Relaxed structures from a DFT study of an O vacancy near the interface of amorphous Al2O3 on amorphous In3GaZn2O8

They can include metastable forms and reference structures, such as a clean host or a free molecule. Learned potentials proposed many of the starting structures, and made any amorphous part.

A reaction's end (Al52Ga10H2In30O157Zn20, charge +2), relaxed in HSE06:
271
Lattice="11 0 0 0 11 0 0 0 26.1985" pbc="T T T"
O 0.337 10.07 0.232
O 7.566 9.487 0.254
In 8.279 3.52 0.376
In 2.63 3.793 0.638
O 5.569 7.209 0.591
Zn 6.892 0.236 0.736
Zn 3.609 0.375 0.774
O 9.323 5.141 1.008
Ga 5.793 5.333 0.997
O 6.043 3.24 1.095
In 3.525 7.502 1.093
In 9.407 9.1 1.072
O 1.367 7.731 1.151
O 3.926 5.248 1.415
In 0.15 6.041 1.388
Zn 0.109 2.502 1.58
O 9.246 2.257 1.699
O 3.311 9.698 1.76
O 3.337 2.072 1.934
Zn 1.38 9.706 1.943
O 1.112 4.037 2.28
O 5.865 0.204 2.393
O 9.533 7.503 2.404
O 0.916 0.88 2.546
O 8.925 10.469 2.646
In 5.423 2.193 2.719
O 6.625 5.691 2.688
Zn 8.562 5.713 2.689
O 4 7.291 3.159
Ga 10.428 0.144 3.421
Zn 4.162 5.154 3.403
Ga 2.381 1.605 3.497
Zn 8.96 2.73 3.522
In 4.29 9.476 3.598
O 0.611 6.553 3.66
O 0.338 9.492 3.669
O 7.24 2.022 3.905
O 9.527 4.503 4.027
O 6.222 9.013 4.009
Ga 10.264 7.8 4.123
In 7.284 10.799 4.078
O 4.762 3.484 4.164
Zn 2.366 7.117 4.235
In 0.719 4.482 4.32
O 3.371 0.284 4.361
In 6.541 7.003 4.402
O 10.06 1.425 4.636
O 2.736 5.294 4.82
O 1.822 2.631 4.948
O 8.617 7.202 4.988
O 3.01 8.621 5.296
Zn 1.308 9.551 5.403
O 6.907 5.02 5.535
In 6.325 2.936 5.56
O 6.179 0.645 5.818
O 8.459 10.261 5.912
Zn 4.237 0.592 6.048
In 8.989 4.997 6.026
O 10.817 8.254 5.958
O 0.152 4.913 6.31
O 5.739 7.352 6.296
In 3.103 4.049 6.363
In 9.244 1.145 6.509
Zn 1.272 1.67 6.59
O 4.539 2.551 6.711
O 8.112 2.982 6.766
In 8.795 8.383 6.856
O 1.295 10.721 6.919
Zn 0.36 6.656 7.02
Zn 6.027 5.643 7.14
In 3.965 7.978 7.082
O 10.696 2.091 7.538
O 4.468 10.206 7.506
O 9.293 6.43 7.645
In 6.638 10.722 7.62
O 4.05 5.503 7.664
O 2.199 2.921 7.928
O 1.776 7.777 7.89
Ga 0.957 9.483 8.201
O 7.363 8.924 8.345
O 8.403 0.685 8.401
In 4.073 2.334 8.739
O 6.717 4.808 8.78
In 7.681 2.757 8.87
O 10.232 9.261 8.872
O 5.979 1.484 8.99
In 0.311 3.097 9.177
Zn 8.526 5.575 9.221
O 4.54 7.936 9.167
In 4.048 10.007 9.554
In 4.664 5.531 9.679
O 9.326 3.821 9.761
Zn 2.062 7.571 9.845
O 1.938 9.638 9.825
In 9.388 0.11 10.118
O 3.425 0.902 10.057
In 6.51 8.172 10.106
O 0.017 1.326 10.406
O 4.438 3.565 10.382
O 8.409 7.153 10.438
Ga 9.987 8.12 10.355
O 1.601 3.993 10.512
Zn 1.659 0.497 10.552
O 0.351 6.993 10.679
O 5.804 10.059 10.744
Zn 6.086 1.098 10.948
O 8.011 1.559 10.947
O 3.044 6.424 10.963
O 5.924 6.364 11.158
Ga 3.019 3.366 11.506
O 9.729 9.555 11.541
In 1.166 5.526 11.936
In 9.14 2.934 11.97
Zn 7.808 6.317 12.168
H 3.326 9.965 12.285
O 2.359 1.751 12.385
O 10.769 3.991 12.515
H 3.192 1.295 12.639
In 4.373 6.699 12.568
O 5.162 1.144 12.695
O 7.905 4.505 12.689
O 3.167 4.633 12.832
Zn 5.383 10.18 12.835
O 5.703 8.289 12.948
O 10.096 1.423 13.335
Ga 9.833 8.994 13.318
O 8.523 7.672 13.421
Ga 0.885 1.495 13.664
In 2.433 9.318 13.659
O 0.535 8.381 13.755
O 0.761 5.694 14.032
O 3.201 7.399 14.055
Ga 5.878 1.93 14.19
Al 10.893 4.205 14.247
O 5.626 3.78 14.278
O 7.691 2.333 14.378
Al 7.45 4.148 14.352
O 1.452 10.996 14.499
Zn 3.778 4.281 14.583
In 6.97 8.421 14.606
O 6.347 10.438 14.634
O 1.024 2.946 14.756
O 9.416 9.958 14.842
Al 0.693 7.106 15
O 9.381 4.432 15.136
In 9.138 1.06 15.227
O 7.213 5.66 15.385
O 3.014 9.325 15.7
O 10.116 7.249 15.843
O 5.244 1.522 15.936
Al 3.56 7.586 15.921
O 3.994 5.745 15.977
Al 8.898 5.955 16.007
O 5.544 7.635 15.992
Al 1.822 10.514 16.249
Al 6.149 0.016 16.287
O 3.026 3.501 16.316
O 1.843 6.855 16.276
Al 9.707 8.964 16.313
Al 5.71 5.831 16.467
O 10.384 2.079 16.649
Al 1.213 2.635 16.567
O 8.01 8.457 16.59
O 7.819 0.387 16.786
Al 2.324 5.181 16.756
O 2.044 1.126 16.863
O 0.27 9.709 16.898
Al 4.556 2.814 16.993
O 0.632 4.329 17.002
O 5.72 4.149 17.257
Al 9.758 3.593 17.375
O 5.468 9.82 17.381
Al 6.498 8.256 17.512
O 8.865 5.172 17.583
O 8.034 2.881 17.807
O 3.802 7.746 17.882
O 6.591 6.396 17.99
Al 7.249 4.44 18.149
O 2.574 10.246 18.188
Al 7.893 1.227 18.344
Al 4.066 9.397 18.361
O 4.178 1.996 18.47
O 2.515 5.297 18.492
Al 0.81 9.624 18.649
Al 2.511 1.109 18.72
O 1.407 2.587 18.743
Al 2.666 6.965 18.983
Al 1.078 4.378 19.137
O 6.447 0.614 19.159
O 10.196 3.509 19.17
O 1.294 8.016 19.169
O 6.793 8.55 19.249
O 10.125 9.114 19.249
O 9.32 0.897 19.342
O 0.787 0.228 19.522
Al 10.869 1.864 19.523
O 0.019 5.773 19.456
Al 7.188 6.826 19.713
O 7.482 4.751 19.889
Al 10.636 7.462 19.916
Al 5.047 1.548 19.987
Al 9.411 5.064 19.952
O 8.899 6.832 20.033
O 4.507 9.381 20.138
Al 6.353 10.009 20.298
Al 9.459 10.373 20.252
O 3.31 0.886 20.415
O 3.407 6.804 20.566
O 1.823 4.321 20.908
O 5.906 6.41 20.88
O 5.886 2.854 20.964
O 7.953 10.241 21.056
O 0.446 1.922 21.245
Al 6.112 4.655 21.33
Al 4.809 7.788 21.307
Al 0.952 0.209 21.438
O 5.545 0.388 21.385
O 2.047 9.83 21.535
Al 3.763 10.482 21.49
O 9.822 4.658 21.626
O 0.123 7.455 21.626
Al 2.923 5.515 21.656
O 10.401 10.439 21.715
O 6.155 8.82 21.952
Al 1.353 3.108 22.097
O 4.341 4.595 22.217
Al 6.502 1.702 22.291
Al 1.675 8.174 22.386
Al 0.088 5.779 22.517
O 3.606 8.316 22.579
Al 7.544 9.602 22.647
O 8.158 2.316 22.68
O 7.168 4.874 22.821
O 1.862 6.33 22.8
O 2.737 2.432 23.024
Al 8.805 4.116 22.971
O 0.621 4.072 23.324
O 3.95 10.935 23.287
O 0.992 0.433 23.419
Al 10.446 10.033 23.414
O 7.017 0.111 23.547
Al 4.128 3.407 23.509
O 8.972 8.935 23.459
O 5.571 2.391 23.675
O 9.8 5.907 23.764
Al 2.619 0.868 23.879
O 0.726 8.829 23.862
O 5.002 6.489 24.061
Al 8.542 1.524 24.242
Al 6.546 5.807 24.209
Al 4.127 7.947 24.205
Al 5.392 10.84 24.314
Al 9.246 7.412 24.401
O 9.822 0.336 24.566
O 9.339 3.371 24.59
O 7.546 7.161 24.816
O 5.372 9.142 24.801
Al 0.073 3.856 24.956
O 4.025 3.414 25.293
Al 0.51 0.609 25.366
O 2.81 8.076 25.352
O 2.327 0.604 25.555
O 7.456 1.804 25.63
Al 5.695 2.601 25.561
O 6.626 4.67 25.559
Al 1.01 8.424 25.617
O 5.174 0.787 25.809
O 0.452 2.335 25.837
O 10.259 7.776 25.798
Al 6.538 8.248 25.792
O 1.048 4.936 25.965
